Relaxed surfaces of LiSb3O8 (Cmmm)

Miller indices refer to the conventional cell with roughly a = 6.7 Å, b = 6.4 Å, c = 6.2 Å. A slab's termination, or an adsorbate's site, needn't be the most stable one. Unless it was free, the lattice is the bulk crystal's, which may come from another functional.

A (100) slab (4 Li, 32 O and 12 Sb atoms), relaxed in r2SCAN+rVV10:
48
Lattice="6.185 0 0 0 6.4464 0 0 0 26.9331" pbc="T T F"
O 0 0 7.008
O 3.092 0 7.1
Sb 1.516 0 8.26
Sb 4.669 0 8.26
O 1.62 1.985 8.342
O 4.565 1.985 8.342
O 1.62 4.461 8.342
O 4.565 4.461 8.342
Li 0 3.223 8.596
Sb 3.092 3.223 8.569
O 0 0 9.569
O 3.092 0 9.707
O 3.092 3.223 10.54
O 0 3.223 10.565
Li 0 0 11.654
Sb 3.092 0 11.71
O 1.617 1.281 11.789
O 4.567 1.281 11.789
O 1.617 5.165 11.789
O 4.567 5.165 11.789
Sb 1.486 3.223 11.865
Sb 4.699 3.223 11.865
O 0 3.223 13.142
O 3.092 3.223 13.132
O 0 0 13.792
O 3.092 0 13.801
Sb 1.486 0 15.068
Sb 4.699 0 15.068
O 1.617 1.942 15.144
O 4.567 1.942 15.144
O 1.617 4.504 15.144
O 4.567 4.504 15.144
Sb 3.092 3.223 15.223
Li 0 3.223 15.279
O 0 0 16.368
O 3.092 0 16.393
O 3.092 3.223 17.227
O 0 3.223 17.364
Li 0 0 18.337
Sb 3.092 0 18.364
O 1.62 1.238 18.591
O 4.565 1.238 18.591
O 1.62 5.209 18.591
O 4.565 5.209 18.591
Sb 1.516 3.223 18.673
Sb 4.669 3.223 18.673
O 3.092 3.223 19.833
O 0 3.223 19.925

A (100) slab (6 Li, 48 O and 18 Sb atoms), relaxed in r2SCAN+rVV10 with the first 24 atoms held:
72
Lattice="6.185 0 0 0 6.4464 0 0 0 33.6362" pbc="T T F"
O 3.092 0 13.843
O 0 0 13.857
Sb 1.49 0 15.142
Sb 4.695 0 15.142
O 1.62 1.947 15.142
O 4.565 1.947 15.142
Li 0 3.223 15.142
Sb 3.092 3.223 15.142
O 1.62 4.499 15.142
O 4.565 4.499 15.142
O 0 0 16.427
O 3.092 0 16.442
O 0 3.223 17.209
O 3.092 3.223 17.195
Li 0 0 18.494
Sb 3.092 0 18.494
O 1.62 1.276 18.494
O 4.565 1.276 18.494
Sb 1.49 3.223 18.494
Sb 4.695 3.223 18.494
O 1.62 5.17 18.494
O 4.565 5.17 18.494
O 0 3.223 19.779
O 3.092 3.223 19.793
O 0 0 7.031
O 3.092 0 7.122
Sb 1.517 0 8.283
Sb 4.668 0 8.283
O 1.618 1.986 8.346
O 4.567 1.986 8.346
O 1.618 4.46 8.346
O 4.567 4.46 8.346
Li 0 3.223 8.575
Sb 3.092 3.223 8.558
O 0 0 9.592
O 3.092 0 9.731
O 0 3.223 10.541
O 3.092 3.223 10.529
Li 0 0 11.701
Sb 3.092 0 11.751
O 1.616 1.283 11.796
O 4.569 1.283 11.796
Sb 1.483 3.223 11.838
Sb 4.702 3.223 11.838
O 1.616 5.163 11.796
O 4.569 5.163 11.796
O 0 3.223 13.116
O 3.092 3.223 13.101
O 0 0 20.521
O 3.092 0 20.535
Sb 1.483 0 21.799
Sb 4.702 0 21.799
O 1.616 1.94 21.84
O 4.569 1.94 21.84
O 1.616 4.506 21.84
O 4.569 4.506 21.84
Li 0 3.223 21.935
Sb 3.092 3.223 21.885
O 0 0 23.096
O 3.092 0 23.107
O 3.092 3.223 23.905
O 0 3.223 24.044
Li 0 0 25.062
Sb 3.092 0 25.078
O 1.618 1.237 25.29
O 4.567 1.237 25.29
O 1.618 5.209 25.29
O 4.567 5.209 25.29
Sb 1.517 3.223 25.353
Sb 4.668 3.223 25.353
O 3.092 3.223 26.514
O 0 3.223 26.605
